Relaxed structures from a DFT study of Si on Ga's site next to interstitial O in Ga2O3 (C2/m); on the Ga site with 4 O at a mean 1.84 Å

They can include metastable forms, forms that only their symmetry keeps from distorting, and reference structures, such as a clean host or a free molecule. Many lattices were held, and may come from another functional. Learned potentials proposed many of the starting structures, and made any amorphous part.

A supercell with the defect (67 Ga, 103 O and 1 Si atoms, net moment 1 μB), relaxed in HSE06:
171
Lattice="-3.3507 -4.5598 -11.2842 -1.3888 -12.1593 5.641 -10.8679 6.0797 -5.6454" pbc="T T T"
Ga -13.492 1.544 -15.281
O -13.152 -4.526 -13.48
O -13.126 -1.534 -13.516
O -13.135 1.48 -13.486
Ga -10.174 -3.045 -12.951
Ga -10.186 -0.012 -12.955
O -9.175 -4.558 -12.66
O -9.191 -1.524 -12.661
Ga -13.423 -6.063 -12.321
Ga -13.452 -3.011 -12.33
Ga -13.451 -0.035 -12.341
O -11.52 -6.054 -11.657
O -5.374 -4.547 -11.671
O -11.527 -3.033 -11.666
O -11.539 -0.021 -11.671
O -13.559 -7.571 -10.919
O -7.396 -6.087 -10.895
O -13.592 -4.525 -10.939
O -7.432 -3.033 -10.922
O -13.596 -1.529 -10.944
Ga -5.494 -6.074 -10.253
Ga -11.658 -4.552 -10.252
Ga -5.526 -3.023 -10.257
Ga -11.677 -1.522 -10.264
Ga -11.694 1.511 -10.266
Ga -11.665 -10.631 -10.246
Ga -11.659 -7.586 -10.233
O -3.574 -6.033 -10.017
O -9.745 -7.594 -9.913
O -9.743 -4.562 -9.94
O -9.768 -1.519 -9.918
O -9.775 1.519 -9.931
Ga -8.759 -9.11 -9.611
Ga -8.734 -6.084 -9.58
Ga -8.776 -3.039 -9.625
Ga -8.785 0.002 -9.629
O -12.025 -12.153 -9.087
O -12.032 -9.116 -9.087
O -5.219 -7.725 -9.114
O -12.003 -6.063 -9.079
O -5.83 -4.534 -9.121
O -12.027 -3.03 -9.1
O -5.884 -1.52 -9.082
O -12.036 -0.005 -9.108
O -12.055 3.03 -9.109
O -6.844 -6.861 -8.313
O -8.326 -12.159 -7.851
O -8.313 0.009 -7.86
O -8.356 -9.133 -7.824
O -8.338 -3.036 -7.841
O -8.767 -6.008 -7.746
Si -5.576 -7.54 -7.401
Ga -5.428 -13.653 -7.302
Ga -5.471 -10.585 -7.315
Ga -11.6 -9.14 -7.309
Ga -11.531 -6.069 -7.301
Ga -5.501 -4.62 -7.331
Ga -11.613 -2.996 -7.315
Ga -5.428 -1.554 -7.307
Ga -11.548 0.017 -7.342
Ga -11.554 3.056 -7.349
O -10.557 1.535 -7.095
O -10.561 4.571 -7.067
O -4.471 -12.107 -7.011
O -10.597 -10.651 -7.015
O -4.661 -8.934 -7.018
O -10.641 -7.637 -6.956
O -4.582 -6.229 -7.03
O -4.486 -3.105 -7.01
O -10.578 -1.503 -7.03
O -10.669 -4.494 -6.924
Ga -8.666 -13.68 -6.692
Ga -8.686 -10.65 -6.681
Ga -8.712 -7.606 -6.667
Ga -2.578 -3.067 -6.686
Ga -8.657 -1.506 -6.706
Ga -8.659 1.531 -6.694
Ga -8.748 -4.506 -6.625
O -6.771 -13.67 -6.009
O -6.789 -10.646 -6.004
O -12.946 -9.158 -6.019
O -6.689 -7.64 -6.039
O -12.912 -6.093 -6.01
O -6.814 -4.588 -6.016
O -6.767 -1.544 -6.007
O -6.771 1.515 -6.007
O -8.834 -12.159 -5.282
O -8.823 -9.107 -5.272
O -2.743 -4.604 -5.296
O -8.837 -3.045 -5.258
O -2.72 -1.535 -5.283
O -8.793 -0.035 -5.299
O -8.833 3.041 -5.288
O -8.823 -6.115 -5.222
Ga -6.937 -12.158 -4.594
Ga -6.922 -9.126 -4.609
Ga -13.081 -7.605 -4.614
Ga -6.944 -6.074 -4.588
Ga -6.938 -3.034 -4.592
Ga -6.925 -0.003 -4.603
Ga -6.954 3.04 -4.596
O -11.045 1.429 -4.441
O -5.003 -15.181 -4.287
O -5.023 -12.157 -4.265
O -5.023 -9.135 -4.258
O -11.177 -7.616 -4.252
O -5.036 -6.073 -4.272
O -5.031 -3.036 -4.261
O -11.152 -1.55 -4.281
O -5.025 0.001 -4.267
O -11.17 -4.587 -4.237
Ga -4.028 -13.668 -3.976
Ga -4.034 -10.644 -3.966
Ga -10.171 -9.126 -3.98
Ga -4.065 -7.601 -3.989
Ga -10.18 -6.107 -3.952
Ga -4.05 -4.558 -3.967
Ga -10.185 -3.07 -3.966
Ga -4.04 -1.518 -3.968
Ga -10.12 -0.058 -3.997
Ga -10.239 3.02 -4.012
O -7.278 -10.641 -3.441
O -7.25 -7.605 -3.448
O -7.27 -4.549 -3.431
O -7.287 -1.513 -3.429
O -7.288 1.513 -3.439
O -3.604 -13.703 -2.197
O -3.58 -10.649 -2.196
O -9.689 -9.114 -2.214
O -3.596 -7.607 -2.215
O -9.694 -6.075 -2.192
O -3.595 -4.564 -2.194
O -9.722 -3.022 -2.196
O -3.587 -1.519 -2.196
O -3.585 1.525 -2.207
Ga -6.825 -10.655 -1.667
Ga -6.823 -7.604 -1.667
Ga -6.813 -4.552 -1.657
Ga -6.813 -1.517 -1.656
O -5.841 -12.18 -1.374
O -5.843 -9.13 -1.371
O -5.836 -6.08 -1.366
O -11.957 -4.539 -1.379
O -5.825 -3.035 -1.36
Ga -3.927 -6.09 -1.052
Ga -3.927 -12.173 -1.045
Ga -3.94 -9.125 -1.045
Ga -10.049 -7.601 -1.042
Ga -10.044 -4.549 -1.042
Ga -3.911 -3.037 -1.03
Ga -3.911 0.005 -1.041
O -2.066 -9.101 -0.356
O -8.155 -7.596 -0.365
O -2.028 -6.095 -0.402
O -8.151 -4.536 -0.363
O -2.013 -3.043 -0.397
O -4.098 -10.641 0.364
O -4.097 -7.585 0.365
O -10.192 -6.056 0.354
O -4.038 -4.531 0.403
Ga -2.208 -10.654 1.043
Ga -2.1 -4.63 0.958
Ga -2.202 -7.622 1.051
O -6.425 -9.116 1.373
O -6.408 -6.064 1.37
Ga -5.433 -10.633 1.664
Ga -5.439 -7.595 1.661
O -2.562 -12.166 2.199
O -2.543 -9.127 2.21
O -2.506 -6.081 2.182
Ga -2.073 -12.143 3.964
